Relaxed crystal structures

Dy2AlS (Cmcm), relaxed in r2SCAN:
{"group": "Cmcm", "cell": {"a": 3.966, "b": 22.291, "c": 4.12}, "sites": [["Dy", "4c", 0, 0.073, 0.25], ["Dy", "4c", 0, 0.3157, 0.25], ["Al", "4c", 0, 0.4624, 0.25], ["S", "4c", 0, 0.1941, 0.25]]}

DyCuAl (P-62m), relaxed in r2SCAN:
{"group": "P-62m", "cell": {"a": 7.006, "c": 3.978}, "sites": [["Dy", "3f", 0.4156, 0, 0], ["Cu", "1a", 0, 0, 0], ["Cu", "2d", "1/3", "2/3", 0.5], ["Al", "3g", 0.7664, 0, 0.5]]}

DyAl3 (R-3m), relaxed in r2SCAN:
{"group": "R-3m", "cell": {"a": 6.075, "c": 35.751}, "sites": [["Dy", "3a", 0, 0, 0], ["Dy", "6c", 0, 0, 0.1309], ["Dy", "6c", 0, 0, 0.4001], ["Al", "9e", 0.5, 0, 0], ["Al", "18h", 0.1488, 0.8512, 0.7328], ["Al", "18h", 0.1635, 0.8365, 0.1998]]}

Dy2Al3Si2 (C2/m), relaxed in r2SCAN:
{"group": "C2/m", "cell": {"a": 10.131, "b": 4.033, "c": 6.587, "beta": 100.97}, "sites": [["Dy", "4i", 0.3801, 0, 0.6777], ["Al", "2a", 0, 0, 0], ["Al", "4i", 0.3064, 0, 0.132], ["Si", "4i", 0.0924, 0, 0.6408]]}

DyNiAl2 (Cmcm), relaxed in r2SCAN:
{"group": "Cmcm", "cell": {"a": 4.029, "b": 10.226, "c": 6.825}, "sites": [["Dy", "4c", 0, 0.0597, 0.25], ["Ni", "4c", 0, 0.7845, 0.25], ["Al", "8f", 0, 0.3395, 0.055]]}

Dy2Ni2Al (Immm), relaxed in r2SCAN:
{"group": "Immm", "cell": {"a": 4.159, "b": 5.353, "c": 8.261}, "sites": [["Dy", "4i", 0, 0, 0.2978], ["Ni", "4g", 0, 0.2658, 0], ["Al", "2b", 0, 0.5, 0.5]]}

DyPtAl (Pnma), relaxed in r2SCAN:
{"group": "Pnma", "cell": {"a": 6.876, "b": 4.403, "c": 7.711}, "sites": [["Dy", "4c", 0.0296, 0.25, 0.1811], ["Pt", "4c", 0.2726, 0.25, 0.8833], ["Al", "4c", 0.1437, 0.25, 0.5638]]}
